Relaxed structures: Fm-3m ScSe(100) on P63/mmc Zr(0001)

11 cells of ScSe(100) on 18 of Zr(0001), with [013] along [5-4-10]; the film is strained by +0.8% and −1.0% in the plane and +0.2% along its normal. The learned potential PET-MAD placed the film on the substrate, for up to three pairs of terminations. DFT then relaxed up to 6 Å on each side of the interface, with the rest of the substrate held and the rest of the film rigid, and the same atoms of each slab alone.

The interface (55 Sc, 55 Se and 90 Zr atoms), relaxed in r2SCAN+rVV10:
200
Lattice="-1.6182 8.4082 0 -19.4179 0 0 0 0 38.4" pbc="T T F"
Zr -17.811 0.934 7.329
Zr -14.575 0.934 7.329
Zr -11.339 0.934 7.329
Zr -8.102 0.934 7.329
Zr -4.866 0.934 7.329
Zr -1.63 0.934 7.329
Zr -19.43 3.737 7.329
Zr -16.193 3.737 7.329
Zr -12.957 3.737 7.329
Zr -9.72 3.737 7.329
Zr -6.484 3.737 7.329
Zr -3.248 3.737 7.329
Zr -17.811 6.539 7.329
Zr -14.575 6.539 7.329
Zr -11.339 6.539 7.329
Zr -8.102 6.539 7.329
Zr -4.866 6.539 7.329
Zr -1.63 6.539 7.329
Zr -19.417 1.866 9.756
Zr -16.181 1.866 9.756
Zr -12.944 1.866 9.756
Zr -9.708 1.866 9.756
Zr -6.472 1.866 9.756
Zr -3.236 1.866 9.756
Zr -17.799 4.669 9.756
Zr -14.563 4.669 9.756
Zr -11.326 4.669 9.756
Zr -8.09 4.669 9.756
Zr -4.854 4.669 9.756
Zr -1.617 4.669 9.756
Zr -19.417 7.472 9.756
Zr -16.181 7.472 9.756
Zr -12.944 7.472 9.756
Zr -9.708 7.472 9.756
Zr -6.472 7.472 9.756
Zr -3.236 7.472 9.756
Zr -17.8 0.934 12.364
Zr -14.563 0.934 12.364
Zr -11.327 0.934 12.364
Zr -8.091 0.934 12.364
Zr -4.854 0.934 12.364
Zr -1.618 0.934 12.364
Zr -19.418 3.737 12.364
Zr -16.182 3.737 12.364
Zr -12.945 3.737 12.364
Zr -9.709 3.737 12.364
Zr -6.473 3.737 12.364
Zr -3.236 3.737 12.364
Zr -17.8 6.54 12.364
Zr -14.563 6.54 12.364
Zr -11.327 6.54 12.364
Zr -8.091 6.54 12.364
Zr -4.854 6.54 12.364
Zr -1.618 6.54 12.364
Zr -19.42 1.754 14.868
Zr -13.012 1.952 14.926
Zr -17.771 4.641 14.948
Zr -4.872 4.626 14.902
Zr -1.625 4.604 14.937
Zr -8.043 4.671 14.913
Zr -19.435 7.401 14.907
Zr -12.948 7.497 14.913
Zr -9.746 7.503 14.925
Zr -6.42 7.511 14.925
Zr -16.21 7.572 14.912
Zr -3.188 1.785 14.991
Zr -16.241 1.865 15.014
Zr -6.371 1.867 14.974
Zr -9.656 1.957 14.962
Zr -14.609 4.702 14.968
Zr -11.316 4.727 15.02
Zr -3.154 7.378 15.002
Zr -11.316 1.212 17.292
Zr -19.433 3.404 17.31
Zr -7.997 0.982 17.436
Zr -17.727 6.461 17.373
Zr -4.845 6.451 17.378
Zr -8.127 6.583 17.353
Zr -14.596 6.701 17.36
Zr -17.896 0.669 17.492
Zr -1.671 0.753 17.543
Zr -3.372 3.668 17.451
Zr -9.677 3.939 17.537
Zr -12.842 4 17.541
Zr -1.474 6.234 17.531
Zr -4.78 0.885 17.581
Zr -14.501 1.011 17.607
Zr -16.166 3.72 17.596
Zr -6.535 3.759 17.562
Zr -11.438 6.824 17.551
Se -11.166 2.88 19.75
Se -19.53 1.782 19.767
Se -7.978 5.23 19.826
Se -13.321 5.927 19.759
Se -18.985 7.125 19.821
Se -4.926 7.866 19.789
Se -5.616 2.351 19.886
Se -2.498 4.812 19.902
Se -10.379 8.268 19.923
Sc -11.577 0.172 20.175
Sc -19.13 4.495 20.208
Sc -5.273 5.09 20.243
Sc -16.159 6.543 20.192
Sc -7.632 8.012 20.249
Se -14.217 0.755 20.263
Sc -16.825 1.313 20.292
Sc -2.818 2.119 20.256
Sc -8.409 2.57 20.263
Sc -13.887 3.345 20.34
Se -16.498 3.918 20.252
Sc -10.63 5.528 20.264
Sc -2.268 7.547 20.253
Sc -19.648 1.632 22.607
Sc -5.638 2.335 22.628
Sc -11.059 3.047 22.622
Sc -7.991 5.333 22.605
Sc -13.405 6.109 22.62
Sc -18.894 6.956 22.633
Sc -4.895 7.742 22.597
Sc -2.536 4.697 22.65
Sc -10.343 8.387 22.662
Sc -16.513 3.889 22.85
Se -11.432 0.375 22.859
Sc -14.161 0.799 22.853
Se -16.921 1.209 22.911
Se -2.926 2.009 22.888
Se -8.354 2.665 22.891
Se -13.771 3.467 22.933
Se -19.25 4.29 22.87
Se -5.26 5.038 22.885
Se -10.698 5.721 22.893
Se -16.148 6.546 22.882
Se -2.182 7.367 22.884
Se -7.619 8.04 22.886
Se -8.722 0.046 25.564
Sc -11.444 0.428 25.564
Se -14.165 0.81 25.564
Sc -16.887 1.193 25.564
Se -19.608 1.575 25.564
Sc -2.912 1.957 25.564
Se -5.633 2.339 25.564
Sc -8.354 2.721 25.564
Se -11.076 3.104 25.564
Sc -13.797 3.486 25.564
Se -16.519 3.868 25.564
Sc -19.24 4.25 25.564
Se -2.544 4.633 25.564
Sc -5.265 5.015 25.564
Se -7.987 5.397 25.564
Sc -10.708 5.779 25.564
Se -13.43 6.161 25.564
Sc -16.151 6.543 25.564
Se -18.872 6.926 25.564
Sc -2.176 7.308 25.564
Se -4.898 7.69 25.564
Sc -7.619 8.072 25.564
Se -11.447 0.418 28.213
Se -16.89 1.183 28.213
Se -2.914 1.947 28.213
Se -8.357 2.711 28.213
Se -13.8 3.476 28.213
Se -19.243 4.24 28.213
Se -5.268 5.005 28.213
Se -10.711 5.769 28.213
Se -16.154 6.533 28.213
Se -2.179 7.298 28.213
Se -7.622 8.062 28.213
Sc -8.723 0.036 28.357
Sc -14.166 0.8 28.357
Sc -19.609 1.564 28.357
Sc -5.634 2.329 28.357
Sc -11.077 3.093 28.357
Sc -16.52 3.857 28.357
Sc -2.545 4.622 28.357
Sc -7.988 5.386 28.357
Sc -13.431 6.151 28.357
Sc -18.874 6.915 28.357
Sc -4.899 7.679 28.357
Sc -11.445 0.424 30.781
Sc -16.888 1.188 30.781
Sc -2.913 1.952 30.781
Sc -8.356 2.717 30.781
Sc -13.799 3.481 30.781
Sc -19.241 4.245 30.781
Sc -5.266 5.01 30.781
Sc -10.709 5.774 30.781
Sc -16.152 6.539 30.781
Sc -2.177 7.303 30.781
Sc -7.62 8.068 30.781
Se -8.724 0.04 31.141
Se -14.167 0.804 31.141
Se -19.61 1.568 31.141
Se -5.635 2.333 31.141
Se -11.078 3.097 31.141
Se -16.521 3.861 31.141
Se -2.546 4.626 31.141
Se -7.989 5.39 31.141
Se -13.432 6.155 31.141
Se -18.875 6.919 31.141
Se -4.9 7.683 31.141

The strained slab of Fm-3m ScSe(100) alone (55 Sc and 55 Se atoms), relaxed in r2SCAN+rVV10:
110
Lattice="-1.6182 8.4082 0 -19.4179 0 0 0 0 25.6" pbc="T T F"
Se -8.711 0.058 7.095
Se -14.155 0.822 7.095
Se -19.597 1.586 7.095
Se -5.622 2.351 7.095
Se -11.065 3.115 7.095
Se -16.508 3.88 7.095
Se -2.533 4.644 7.095
Se -7.976 5.408 7.095
Se -13.419 6.173 7.095
Se -18.862 6.937 7.095
Se -4.887 7.702 7.095
Sc -11.433 0.44 7.573
Sc -16.876 1.204 7.573
Sc -2.901 1.969 7.573
Sc -8.344 2.733 7.573
Sc -13.787 3.497 7.573
Sc -19.23 4.262 7.573
Sc -5.255 5.026 7.573
Sc -10.697 5.791 7.573
Sc -16.14 6.555 7.573
Sc -2.165 7.319 7.573
Sc -7.608 8.084 7.573
Sc -8.712 0.057 9.881
Sc -14.154 0.822 9.881
Sc -19.597 1.586 9.881
Sc -5.622 2.35 9.881
Sc -11.065 3.115 9.881
Sc -16.508 3.879 9.881
Sc -2.533 4.644 9.881
Sc -7.976 5.408 9.881
Sc -13.419 6.172 9.881
Sc -18.862 6.937 9.881
Sc -4.887 7.701 9.881
Se -11.433 0.44 10.157
Se -16.876 1.204 10.157
Se -2.901 1.968 10.157
Se -8.344 2.733 10.157
Se -13.787 3.497 10.157
Se -19.23 4.261 10.157
Se -5.254 5.026 10.157
Se -10.697 5.79 10.157
Se -16.14 6.555 10.157
Se -2.165 7.319 10.157
Se -7.608 8.084 10.157
Se -8.711 0.061 12.809
Sc -11.433 0.443 12.809
Se -14.154 0.825 12.809
Sc -16.876 1.207 12.809
Se -19.597 1.589 12.809
Sc -2.901 1.972 12.809
Se -5.622 2.354 12.809
Sc -8.344 2.736 12.809
Se -11.065 3.118 12.809
Sc -13.786 3.5 12.809
Se -16.508 3.882 12.809
Sc -19.229 4.265 12.809
Se -2.533 4.647 12.809
Sc -5.254 5.029 12.809
Se -7.976 5.411 12.809
Sc -10.697 5.793 12.809
Se -13.419 6.176 12.809
Sc -16.14 6.558 12.809
Se -18.861 6.94 12.809
Sc -2.165 7.322 12.809
Se -4.886 7.704 12.809
Sc -7.608 8.087 12.809
Se -11.436 0.433 15.458
Se -16.878 1.197 15.458
Se -2.904 1.962 15.458
Se -8.346 2.726 15.458
Se -13.789 3.49 15.458
Se -19.232 4.255 15.458
Se -5.257 5.019 15.458
Se -10.7 5.783 15.458
Se -16.143 6.548 15.458
Se -2.168 7.312 15.458
Se -7.611 8.076 15.458
Sc -8.712 0.05 15.602
Sc -14.155 0.814 15.602
Sc -19.598 1.579 15.602
Sc -5.623 2.343 15.602
Sc -11.066 3.108 15.602
Sc -16.509 3.872 15.602
Sc -2.534 4.636 15.602
Sc -7.977 5.401 15.602
Sc -13.42 6.165 15.602
Sc -18.863 6.929 15.602
Sc -4.888 7.694 15.602
Sc -11.434 0.438 18.025
Sc -16.877 1.202 18.025
Sc -2.902 1.967 18.025
Sc -8.345 2.731 18.025
Sc -13.788 3.496 18.025
Sc -19.23 4.26 18.025
Sc -5.255 5.024 18.025
Sc -10.698 5.789 18.025
Sc -16.141 6.553 18.025
Sc -2.166 7.317 18.025
Sc -7.609 8.082 18.025
Se -8.713 0.054 18.385
Se -14.156 0.818 18.385
Se -19.599 1.583 18.385
Se -5.624 2.347 18.385
Se -11.067 3.112 18.385
Se -16.51 3.876 18.385
Se -2.535 4.64 18.385
Se -7.978 5.405 18.385
Se -13.421 6.169 18.385
Se -18.864 6.934 18.385
Se -4.889 7.698 18.385
